Relaxed structures: amorphous Ge21Sb15Se35Te29

A learned potential made each cell by melting and quenching, and DFT then relaxed it at 0 K.

A cell of the glass, with its volume free (Ge20Sb14Se34Te28), relaxed in r2SCAN+rVV10:
96
Lattice="14.5841 0 0 0 14.5841 0 0 0 14.5841" pbc="T T T"
Se 9.338 4.418 0.052
Se 4.816 9.805 0.266
Se 8.767 10.755 0.273
Te 0.63 10.578 0.392
Te 1.54 6.732 0.572
Se 13.144 4.429 0.687
Se 5.221 5.885 0.88
Ge 10.339 9.119 1.041
Ge 13.388 6.837 1.206
Ge 13.047 11.593 1.427
Se 7.368 0.348 1.506
Se 11.104 1.352 1.483
Ge 4.018 2.017 2.099
Te 9.043 7.273 2.395
Te 1.785 3.203 2.614
Se 11.733 10.086 2.733
Se 3.724 14.312 2.728
Sb 11.121 3.74 2.759
Ge 9.251 0.721 2.932
Te 13.655 13.661 2.897
Ge 5.993 13.908 3.188
Se 6.495 11.604 3.325
Te 4.433 8.715 3.511
Se 5.457 3.224 3.607
Te 0.122 6.605 3.868
Se 10.063 13.323 3.949
Se 13.218 2.552 4.131
Ge 2.778 6.752 4.114
Se 0.985 10.436 4.058
Se 9.052 2.661 4.22
Ge 3.487 4.365 4.281
Te 8.456 9.023 4.455
Ge 14.095 12.103 4.883
Ge 13.895 4.506 5.28
Sb 8.03 12.436 5.347
Se 6.6 0.037 5.373
Se 6.14 5.948 5.538
Te 11.541 5.425 5.852
Sb 12.16 8.189 5.885
Ge 5.032 8.019 5.994
Se 12.109 11.41 6.102
Sb 11.315 0.949 6.428
Se 2.671 7.39 6.478
Se 9.586 8.068 6.514
Sb 1.507 9.91 6.595
Ge 2.986 3.802 6.679
Te 3.702 11.625 6.67
Se 0.456 13.341 6.71
Te 3.305 1.23 7.176
Se 0.639 4.152 7.235
Ge 12.734 13.428 7.338
Te 7.624 2.94 7.597
Ge 6.326 5.168 7.786
Se 9.293 14.451 7.757
Te 5.926 9.087 8.157
Te 12.341 2.59 8.466
Te 12.976 7.492 8.515
Se 4.052 4.931 8.567
Te 9.407 10.77 8.796
Te 1.472 1.712 9.23
Te 7.504 6.876 9.342
Te 6.111 13.795 9.404
Sb 5.61 2.018 9.473
Te 2.128 8.884 9.55
Sb 3.783 11.278 9.563
Ge 10.173 13.087 9.554
Te 14.024 9.71 9.735
Se 12.543 13.257 9.71
Sb 9.928 2.488 10.095
Se 1.686 12.701 10.275
Te 9.934 5.283 10.368
Te 10.382 9.476 11.07
Te 0.738 5.545 11.407
Te 3.03 1.769 11.508
Se 6.66 10.888 11.562
Se 9.638 13.681 11.778
Te 7.21 2.29 11.88
Se 4.203 7.287 12.012
Sb 7.041 13.945 12.084
Ge 2.393 13.885 12.211
Te 11.691 2.087 12.407
Sb 1.688 7.954 12.542
Ge 4.296 10.7 12.601
Ge 8.336 9.726 12.749
Sb 13.992 11.928 12.774
Sb 11.411 4.937 13.145
Se 7.714 7.47 13.195
Se 0.346 14.296 13.321
Sb 4.481 4.462 13.379
Se 4.078 12.971 13.563
Te 11.7 8.063 13.682
Sb 1.583 4.217 13.812
Ge 9.492 1.974 14.042
Ge 5.491 7.729 13.998
Se 11.828 12.367 14.151
Se 4.843 2.075 14.494

A cell of the glass, with its volume free (Ge21Sb16Se35Te29), relaxed in r2SCAN+rVV10:
101
Lattice="14.8564 0 0 0 14.8564 0 0 0 14.8564" pbc="T T T"
Ge 6.585 13.066 0.055
Se 7.441 0.39 0.24
Te 14.652 1.771 0.572
Se 1.339 8.99 0.626
Se 0.155 12.453 0.797
Te 8.448 11.492 0.965
Te 4.277 12.729 1.247
Te 4.667 5.996 1.296
Sb 0.687 6.456 1.26
Sb 11.694 7.003 1.45
Ge 13.448 14.183 1.617
Te 10.81 4.221 1.711
Sb 7.376 5.117 1.675
Ge 14.494 10.381 2.103
Ge 3.199 8.963 2.399
Te 14.07 3.423 2.732
Se 3.148 2.819 2.768
Se 13.841 7.234 3.046
Se 11.761 13.26 3.109
Te 6.885 2.823 3.367
Te 1.755 10.946 3.807
Ge 1.243 2.478 4.114
Te 2.146 6.985 4.07
Ge 10.566 3.94 4.317
Se 9.136 11.877 4.276
Se 0.7 0.154 4.362
Ge 4.662 3.659 4.406
Se 10.825 8.514 4.447
Te 4.745 6.274 4.748
Te 5.354 10.957 4.714
Se 10.409 1.583 4.755
Sb 13.175 11.958 4.76
Se 8.812 5.31 5.205
Ge 10.868 10.746 5.44
Se 12.377 4.932 5.508
Se 6.389 14.374 5.684
Ge 10.701 6.606 5.889
Sb 13.814 1.128 6.09
Ge 1.355 10.154 6.316
Sb 7.462 11.964 6.291
Se 4.139 2.694 6.531
Ge 1.793 3.216 6.476
Se 7.787 8.791 6.471
Te 0.956 5.66 6.994
Te 13.968 8.956 6.972
Ge 4.115 11.233 6.994
Ge 9.776 1.701 7.066
Se 1.981 12.371 7.14
Te 13.042 13.53 7.171
Se 3.191 9.013 7.315
Se 7.67 2.733 7.387
Se 10.697 10.906 7.822
Se 0.805 1.61 7.919
Se 9.278 14.305 7.881
Sb 6.745 0.364 8.046
Ge 9.437 8.936 8.136
Se 10.931 7.054 8.196
Se 11.497 2.521 8.458
Te 6.688 5.892 8.564
Sb 6.109 8.706 8.68
Se 5.522 11.847 8.745
Ge 1.146 5.685 9.594
Ge 14.241 9.08 9.619
Sb 11.282 14.728 9.945
Se 8.211 9.281 10.144
Ge 9.562 3.337 10.212
Sb 2.478 11.53 10.201
Te 2.697 14.37 10.228
Te 3.329 4.489 10.25
Te 14.49 11.604 10.255
Se 1.324 7.946 10.434
Se 14.301 4.517 10.754
Se 12.38 8.301 10.876
Te 7.135 5.192 11.179
Se 4.662 8.757 11.213
Te 10.729 12.125 11.243
Sb 1.33 2.852 11.496
Sb 9.655 6.538 11.566
Te 9.359 0.968 11.731
Te 13.581 0.615 11.815
Se 11.029 4.394 11.94
Se 5.36 1.753 12.019
Te 6.123 12.596 12.294
Ge 4.228 14.54 12.299
Ge 13.781 8.691 12.924
Ge 4.518 10.438 12.894
Se 2.352 11.296 12.858
Ge 6.02 7.551 13.027
Sb 12.892 12.588 13.023
Te 4.169 5.61 13.469
Sb 9.31 10.134 13.493
Sb 11.619 1.536 13.602
Te 13.3 6.191 14.102
Te 1.701 3.629 14.174
Se 7.722 3.798 14.325
Te 9.14 7.279 14.278
Te 11.949 10.162 14.546
Sb 5.588 2.239 14.634
Te 3.158 14.809 14.711
Se 5.322 9.375 14.771
Se 11.37 14.017 14.762

A cell of the glass, with its volume free (Ge21Sb14Se35Te29), relaxed in r2SCAN+rVV10:
99
Lattice="14.7077 0 0 0 14.7077 0 0 0 14.7077" pbc="T T T"
Sb 4.313 13.666 0.302
Se 0.053 7.692 0.424
Te 8.577 2.872 0.525
Te 13.447 11.652 0.499
Sb 6.05 6.304 0.624
Ge 1.856 1.488 0.935
Ge 11.188 3.171 1.028
Ge 2.477 8.577 1.041
Se 11.712 5.496 1.078
Te 6.073 9.105 1.107
Ge 8.585 13.192 1.159
Se 9.407 10.964 1.308
Se 10.555 14.363 1.745
Ge 13.693 9.374 1.763
Ge 0.153 5.603 1.941
Ge 11.382 12.149 1.995
Te 4.207 1.507 2.076
Te 3.049 12.174 2.315
Te 8.231 5.937 2.389
Se 11.566 8.586 2.456
Se 0.303 0.832 2.581
Se 6.863 13.925 2.63
Te 2.807 6.395 2.707
Se 10.934 2.855 3.355
Se 0.363 9.953 3.573
Sb 5.564 11.874 3.676
Sb 6.252 4.555 3.863
Sb 2.494 0.244 4.134
Se 12.006 11.816 4.274
Te 13.789 6.146 4.535
Se 8.389 10.556 4.691
Sb 13.104 2.729 4.879
Sb 1.474 7.805 4.926
Sb 12.343 8.615 4.959
Te 2.787 2.959 5.135
Se 13.083 0.173 5.376
Se 7.785 3.098 5.365
Ge 9.966 12.135 5.505
Se 9.177 14.38 5.487
Se 6.209 6.356 5.762
Te 4.001 9.59 5.788
Te 5.135 13.659 5.842
Te 10.152 7.138 6.013
Te 0.974 12.711 6.045
Ge 11.111 0.591 6.606
Ge 8.991 9.364 6.698
Ge 3.336 11.971 6.742
Se 11.246 2.955 6.754
Ge 7.016 4.528 7.091
Te 2.97 6.06 7.079
Te 1.121 2.325 7.291
Te 0.171 9.35 7.512
Se 10.484 11.061 7.575
Te 6.838 8.988 8.019
Se 5.324 3.428 8.33
Sb 2.84 8.743 8.421
Ge 1.316 4.637 8.469
Se 13.742 5.35 8.581
Te 14.612 13.432 8.679
Se 11.062 14.32 8.753
Te 8.661 5.125 8.997
Se 3.579 11.612 9.056
Ge 14.094 7.594 9.292
Sb 8.867 0.851 9.515
Te 3.45 0.653 9.744
Te 7.327 13.178 9.814
Se 11.868 8.12 9.902
Te 13.68 2.044 10.222
Se 4.959 6.994 10.271
Sb 6.238 4.659 10.447
Ge 1.9 13.081 10.394
Te 8.494 8.754 10.499
Se 2.411 4.593 10.591
Te 1.202 7.868 11.212
Te 13.821 14.319 11.499
Sb 5.428 14.268 11.587
Se 10.272 0.923 11.724
Se 11.033 11.543 11.733
Sb 1.995 2.237 11.751
Ge 12.252 9.506 11.812
Se 6.641 1.917 11.875
Ge 6.407 7.947 11.887
Se 10.663 4.526 12.145
Te 0.068 10.256 12.052
Ge 12.776 3.388 12.297
Sb 8.731 10.65 12.445
Se 14.069 5.367 12.711
Te 3.816 11.416 12.78
Se 7.573 6.317 13.194
Ge 8.496 1.175 13.266
Te 4.124 3.15 13.516
Ge 11.927 6.062 13.467
Ge 4.948 9.23 13.477
Se 7.883 13.571 13.629
Se 3.379 7.418 13.674
Se 11.291 8.324 13.674
Se 1.999 14.442 13.979
Te 12.762 1.662 14.282
Se 1.759 3.639 14.564

A cell of the glass, with its volume free (Ge21Sb16Se35Te29), relaxed in r2SCAN+rVV10:
101
Lattice="14.8137 0 0 0 14.8137 0 0 0 14.8137" pbc="T T T"
Ge 4.172 9.864 0.161
Sb 10.934 14.624 0.349
Te 9.471 4.726 0.446
Te 12.701 12.39 0.373
Se 4.083 7.532 0.931
Se 6.367 10.457 0.878
Se 8.985 12.998 1.035
Se 1.503 4.694 1.086
Te 10.782 8.488 1.225
Se 0.061 8.511 1.489
Te 2.642 11.54 1.471
Se 5.963 4.319 1.681
Ge 1.881 6.973 1.737
Se 13.446 2.121 1.837
Ge 7.659 14.796 1.774
Se 3.601 1.823 2.286
Sb 7.553 6.155 2.465
Ge 14.651 3.963 2.67
Se 8.783 1.794 2.837
Sb 11.158 3.918 2.914
Se 0.589 14.204 2.952
Se 13.109 5.649 3.32
Te 6.06 13.609 3.389
Ge 4.55 4.376 3.772
Se 11.542 13.998 3.75
Ge 1.923 1.193 3.856
Se 2.166 6.837 4.097
Ge 4.972 1.013 4.155
Sb 4.31 8.344 4.185
Ge 13.322 0.993 4.313
Ge 10.043 0.764 4.623
Te 9.133 5.15 4.637
Se 0.846 3.152 4.708
Se 13.619 11.373 4.676
Se 5.895 6.391 4.82
Se 2.687 11.592 4.863
Te 9.367 8.021 4.993
Te 9.041 11.076 4.982
Ge 0.62 12.864 4.957
Se 6.053 2.791 5.165
Sb 0.271 9.313 5.347
Se 11.426 2.487 5.486
Se 3.216 0.272 5.589
Se 12.838 8.259 6.061
Se 8.714 14.657 6.36
Ge 10.406 12.821 6.664
Se 4.223 8.791 6.8
Se 0.315 14.19 6.846
Sb 7.42 10.394 7.147
Ge 2.956 10.774 7.079
Te 5.909 12.853 7.118
Se 0.831 5.823 7.443
Ge 13.505 6.811 7.799
Ge 10.107 8.044 7.798
Se 0.815 10.044 7.874
Te 3.258 2.802 8.033
Te 11.273 5.49 7.967
Sb 13.63 12.235 8.162
Te 7.407 3.845 8.304
Se 3.998 12.168 8.676
Te 14.048 2.883 8.867
Te 9.081 11.93 9.014
Sb 9.161 1.764 9.147
Se 8.056 7.602 9.109
Te 4.577 6.109 9.253
Te 11.769 14.368 9.31
Sb 1.7 6.884 9.722
Te 11.385 10.53 9.706
Ge 1.583 2.995 10.012
Se 13.749 7.822 9.978
Sb 5.241 3.28 10.105
Ge 8.737 5.567 10.279
Te 7.001 0.551 10.524
Te 0.305 12.426 10.569
Ge 12.57 1.722 10.658
Se 10.587 3.07 11.072
Sb 12.468 5.602 11.091
Te 2.728 0.949 11.175
Se 1.499 4.91 11.455
Te 6.147 9.207 11.736
Sb 12.558 13.033 11.764
Sb 4.806 6.676 12.009
Se 10.458 7.068 12.015
Te 4.651 13.043 12.281
Te 7.032 5.096 12.429
Sb 3.435 10.362 12.404
Se 10.123 14.758 12.713
Te 13.631 0.812 12.818
Se 1.727 7.988 12.828
Se 13.021 9.389 12.805
Te 9.297 10.72 12.808
Ge 7.793 13.872 12.867
Te 13.436 5.558 13.809
Te 2.404 1.406 13.895
Te 1.213 11.821 13.936
Ge 0.231 9.298 14.034
Sb 7.742 8.833 14.162
Ge 11.092 6.49 14.282
Ge 11.406 10.311 14.296
Te 6.706 1.174 14.437
Sb 4.3 14.315 14.761

A cell of the glass, with its volume free (Ge21Sb14Se35Te29), relaxed in r2SCAN+rVV10:
99
Lattice="14.7844 0 0 0 14.7844 0 0 0 14.7844" pbc="T T T"
Se 9.084 0.967 0.227
Se 4.421 5.208 0.401
Ge 6.061 3.509 0.494
Te 5.426 11.125 0.543
Se 12.937 1.257 0.566
Ge 3.745 8.998 0.678
Sb 1.12 12.934 0.794
Se 8.994 12.091 1.138
Te 1.884 2.519 1.346
Te 4.07 13.412 1.331
Sb 10.649 10.049 1.438
Sb 10.767 14.12 1.396
Te 13.733 7.168 1.746
Te 1.617 10.306 1.83
Ge 8.859 1.984 2.353
Sb 13.901 3.045 2.611
Te 9.966 4.383 2.692
Te 1.63 6.931 2.679
Te 4.976 7.845 2.835
Te 6.351 2.515 2.87
Se 12.346 11.302 2.962
Sb 2.905 4.348 3.192
Te 14.163 0.363 3.534
Se 9.855 0.343 3.708
Se 9.371 9.241 3.693
Ge 3.711 12.737 3.975
Te 6.311 11.926 4.248
Se 3.822 0.4 4.314
Te 11.697 3.501 4.662
Ge 5.175 9.654 4.651
Ge 11.036 10.494 4.769
Te 0.685 3.97 4.988
Te 12.261 6.385 5.153
Sb 7.938 5.197 5.448
Te 0.1 9.428 5.352
Te 14.558 12.189 5.611
Se 3.035 10.174 5.706
Se 8.298 2.692 5.995
Se 10.438 12.396 6.043
Te 13.468 0.625 6.176
Se 12.403 9.067 6.179
Se 6.045 8.411 6.524
Ge 0.967 1.865 6.597
Ge 10.202 6.047 6.707
Sb 3.333 0.495 6.806
Se 4.349 2.868 6.883
Sb 8.148 11.78 7.117
Se 7.366 14.297 7.208
Te 2.424 6.221 7.309
Ge 3.762 8.466 7.25
Se 9.891 8.048 8.006
Te 6.859 5.301 8.157
Se 10.961 4.428 8.293
Sb 0.285 11.501 8.301
Sb 8.827 2.976 8.542
Te 0.672 3.229 8.805
Se 14.08 7.869 8.915
Te 11.053 0.513 8.974
Sb 3.492 3.568 9.251
Ge 8.165 7.235 9.435
Ge 1.581 7.472 9.439
Se 3.187 9.234 9.444
Te 12.375 11.34 9.425
Te 5.009 12.368 9.44
Te 0.777 14.017 9.368
Ge 7.247 13.676 9.529
Se 6.831 9.166 9.643
Se 9.031 12.159 9.657
Ge 12.513 2.542 10.142
Se 4.309 1.249 10.291
Ge 13.575 9.437 10.679
Se 7.628 0.564 11.198
Se 6.174 4.08 11.285
Ge 10.021 0.335 11.369
Sb 13.763 5.716 11.377
Se 9.112 6.313 11.427
Se 0.771 10.451 11.51
Se 1.483 6.543 11.619
Se 14.063 1.257 11.662
Sb 14.341 12.873 11.743
Ge 6.894 9.653 11.985
Se 10.663 2.603 12.13
Te 5.09 11.59 12.174
Ge 4.563 2.567 12.255
Se 2.339 3.192 12.448
Te 12.417 7.975 12.52
Ge 7.157 5.728 12.681
Se 10.834 13.439 12.811
Se 9.034 10.048 12.908
Te 2.029 13.522 13.029
Te 5.585 7.733 13.171
Ge 12.824 2.358 13.316
Ge 8.508 12.446 13.382
Se 13.515 4.603 13.787
Se 5.51 1.507 14.12
Ge 2.043 4.671 14.417
Sb 14.782 8.952 14.519
Te 13.236 11.342 14.458
Se 8.1 4.588 14.569

A cell of the glass, with its volume free (Ge21Sb16Se35Te29), relaxed in r2SCAN+rVV10:
101
Lattice="14.7955 0 0 0 14.7955 0 0 0 14.7955" pbc="T T T"
Sb 0.742 13.771 0.144
Ge 6.901 8.003 0.26
Se 2.043 11.474 0.389
Se 9.876 13.087 0.38
Se 12.117 7.22 0.586
Te 6.395 0.883 0.721
Sb 0.202 9.739 0.846
Se 5.095 9.417 0.878
Ge 11.766 11.798 1.023
Ge 1.63 3.107 1.248
Ge 6.23 5.232 1.156
Ge 7.532 3.123 1.342
Ge 3.298 7.875 1.273
Se 3.954 5.65 1.892
Se 12.285 1.474 1.977
Sb 9.866 0.631 2.097
Se 7.839 6.792 2.073
Se 13.603 12.666 2.233
Te 4.181 0.915 2.381
Te 0.229 5.285 2.475
Sb 12.205 5.431 2.452
Se 10.805 10.318 2.617
Se 0.869 1.266 2.789
Sb 3.585 11.22 3.435
Se 8.699 3.174 3.475
Te 2.227 8.726 3.528
Se 6.952 13.249 3.574
Sb 13.077 9.855 3.739
Sb 12.925 0.049 4.067
Ge 5.717 0.319 4.443
Te 1.583 12.936 4.4
Se 10.439 14.18 4.378
Sb 0.904 3.011 4.695
Te 11.558 7.462 4.66
Se 8.08 9.894 4.707
Te 5.074 4.18 4.855
Ge 5.943 6.797 4.892
Ge 6.97 2.421 4.954
Te 12.839 3.028 5.315
Ge 6.756 11.753 5.412
Se 4.552 11.029 5.888
Se 12.966 11.335 5.885
Te 8.247 6.224 6.337
Ge 3.244 1.986 6.39
Ge 0.52 11.591 6.351
Se 4.619 14.709 6.472
Se 0.888 0.985 6.617
Te 13.293 6.972 6.723
Se 4.473 7.105 6.919
Ge 7.962 8.781 6.853
Sb 9.984 11.951 6.924
Se 7.975 2.549 7.111
Se 1.061 4.912 7.227
Te 1.613 9.469 7.387
Se 7.504 12.638 7.46
Te 11.572 0.705 7.84
Sb 14.12 2.835 7.895
Sb 6.347 4.444 8.011
Sb 5.605 9.114 8.098
Te 10.097 9.417 8.166
Te 11.791 4.983 8.328
Se 0.345 12.95 8.318
Se 3.882 2.546 8.748
Ge 2.394 4.39 9.096
Te 11.052 13.152 9.269
Ge 0.624 10.845 9.423
Sb 8.401 1.325 10.002
Se 3.709 6.144 10.013
Te 13.138 9.845 10.143
Te 11.367 2.394 10.152
Te 6.953 7.749 10.207
Se 5.856 0.054 10.344
Te 7.586 3.969 10.59
Te 14.564 7.429 10.599
Te 1.22 0.363 10.729
Ge 12.261 6.206 10.661
Se 8.113 11.495 10.883
Te 0.664 4.164 11.051
Ge 3.323 13.376 11.357
Te 10.453 7.842 11.463
Te 1.856 11.019 11.696
Te 5.045 8.943 11.789
Ge 7.083 13.487 11.764
Sb 14.204 13.237 12.339
Sb 2.852 5.411 12.399
Se 8.708 0.297 12.54
Te 12.128 4.371 12.538
Te 4.316 3.027 12.68
Ge 6.894 10.519 12.659
Ge 10.684 13.39 12.694
Ge 2.2 1.557 12.834
Se 12.416 0.229 13.119
Se 5.946 12.482 13.62
Se 6.238 6.117 13.718
Te 12.894 10.664 13.703
Sb 10.285 6.125 13.806
Se 3.163 14.334 13.782
Se 0.327 2.199 14.129
Se 8.49 9.468 14.134
Se 1.644 7.924 14.339
Te 9.646 3.078 14.694
